Relaxed structures from a DFT study of the aqueous cleavage of the Ge-Ge bond of GeF3-GeH3 (a cluster model of germanium) by HF2⁻; 3 further explicit waters

They can include metastable forms and fragments. Learned potentials proposed many of the starting structures.

The reactants' complex (5 F, 2 Ge, 10 H and 3 O atoms, charge -1, singlet), relaxed in B3LYP-D4 in a continuum of water:
20
pbc="F F F"
F -0.626 2.416 1.373
Ge -1.429 2.053 -0.173
F -2.359 3.545 -0.371
F -2.725 0.99 0.422
Ge -0.024 1.253 -2.034
F 2.467 -2.097 -0.805
F 2.86 -0.611 0.886
O -1.344 -1.478 1.224
O -0.216 -2.531 -1.115
O 0.712 -0.013 2.314
H -0.971 0.36 -2.832
H 0.38 2.547 -2.741
H 1.115 0.528 -1.325
H 1.52 -0.196 1.772
H 2.663 -1.367 0.019
H 0.747 -2.373 -1.01
H -0.603 -0.966 1.637
H -0.62 -2.156 -0.301
H 0.444 0.892 2.084
H -1.992 -0.797 0.978

The products' complex (5 F, 2 Ge, 10 H and 3 O atoms, charge -1, singlet), relaxed in B3LYP-D4 in a continuum of water:
20
pbc="F F F"
F 2.344 -0.089 -1.127
Ge 2.128 1.287 -0.025
F 2.876 2.811 -0.547
F 3.671 0.835 0.813
Ge 0.258 -2.565 0.671
F 0.641 1.755 -1.018
F -1.477 1.615 1.564
O -2.817 0.363 0.003
O 1.222 1.169 1.49
O -1.125 -0.042 -2.012
H 0.232 -2.585 -0.868
H 1.691 -2.29 1.155
H -0.207 -3.936 1.197
H -2.061 1.094 0.897
H -2.236 0.174 -0.792
H -3.559 0.894 -0.329
H 0.262 1.35 1.386
H -0.687 -1.471 1.189
H -0.413 0.565 -1.711
H -0.741 -0.93 -1.936

An intermediate (5 F, 2 Ge, 10 H and 3 O atoms, charge -1, singlet), relaxed in B3LYP-D4 in a continuum of water:
20
pbc="F F F"
F 1.26 0.007 1.646
Ge 1.206 -0.034 -0.252
F 0.12 -1.447 -0.096
F 0.813 -0.046 -2.105
Ge 3.62 -0.075 -0.605
F 0.199 1.465 -0.154
F -3.386 -0.498 -0.687
O -1.762 -0.447 -2.984
O -2.304 0.957 0.89
O -1.106 -0.424 2.869
H 3.963 1.199 -1.388
H 3.913 -1.331 -1.436
H 4.32 -0.115 0.758
H -2.319 -0.478 -2.183
H -0.851 -0.309 -2.65
H -2.923 0.115 0.004
H -1.961 0.441 1.671
H -1.489 1.285 0.458
H -1.115 0.022 3.73
H -0.196 -0.289 2.516

An intermediate (5 F, 2 Ge, 10 H and 3 O atoms, charge -1, singlet), relaxed in B3LYP-D4 in a continuum of water:
20
pbc="F F F"
F -0.294 0.173 1.445
Ge -0.147 -1.535 0.474
F 0.198 -2.375 2.105
F 1.669 -1.141 0.418
Ge -2.584 -1.793 0.523
F 0.248 -3.098 -0.457
F -0.226 -0.572 -1.191
O 0.683 2.271 0.52
O -0.546 1.988 -1.7
O 2.955 1.166 0.114
H -3.275 -0.464 0.147
H -3.084 -2.206 1.925
H -3.053 -2.869 -0.481
H 0.258 1.454 0.97
H 0.217 2.301 -0.398
H 3.284 1.255 -0.794
H -0.042 2.23 -2.493
H -0.469 1.002 -1.624
H 2.566 0.258 0.168
H 1.643 1.955 0.33

An intermediate (5 F, 2 Ge, 10 H and 3 O atoms, charge -1, singlet), relaxed in B3LYP-D4 in a continuum of water:
20
pbc="F F F"
F 0.187 1.566 -1.46
Ge -1.174 0.595 -2.053
F -2.171 -0.418 -1.013
F -0.033 -0.799 -2.277
Ge -1.082 0.658 2.357
F -1.499 0.607 -3.784
F -2.269 1.988 -1.791
O 0.599 -2.644 -0.355
O 1.481 -0.904 1.351
O 2.593 0.809 -0.255
H -2.497 -0.062 2.441
H -1.568 1.914 1.513
H -1.151 1.36 3.783
H 0.295 -2.061 -1.083
H 1.129 -1.626 0.718
H 2.973 1.578 0.198
H 1.963 -0.227 0.76
H 0.61 -0.388 1.727
H 1.815 1.153 -0.737
H -0.199 -3.098 -0.04

An intermediate (5 F, 2 Ge, 10 H and 3 O atoms, charge -1, singlet), relaxed in B3LYP-D4 in a continuum of water:
20
pbc="F F F"
F -1.635 -0.462 1.106
Ge -1.468 0.149 -0.618
F -2.432 -1.362 -1.122
F -2.982 1.163 -0.456
Ge -0.629 0.728 -2.839
F -0.416 1.554 0.182
F 2.736 -0.254 0.003
O 0.305 -1.303 -0.527
O 0.233 -0.738 3.071
O 1.669 1.054 1.662
H -1.305 2.029 -3.312
H -0.943 -0.405 -3.834
H 0.894 0.941 -2.764
H -0.469 -0.728 2.383
H 1.202 -0.91 -0.398
H 0.597 -1.637 3.048
H 0.196 -1.931 0.206
H 1.263 0.395 2.29
H 2.302 0.352 0.782
H 0.883 1.367 1.138
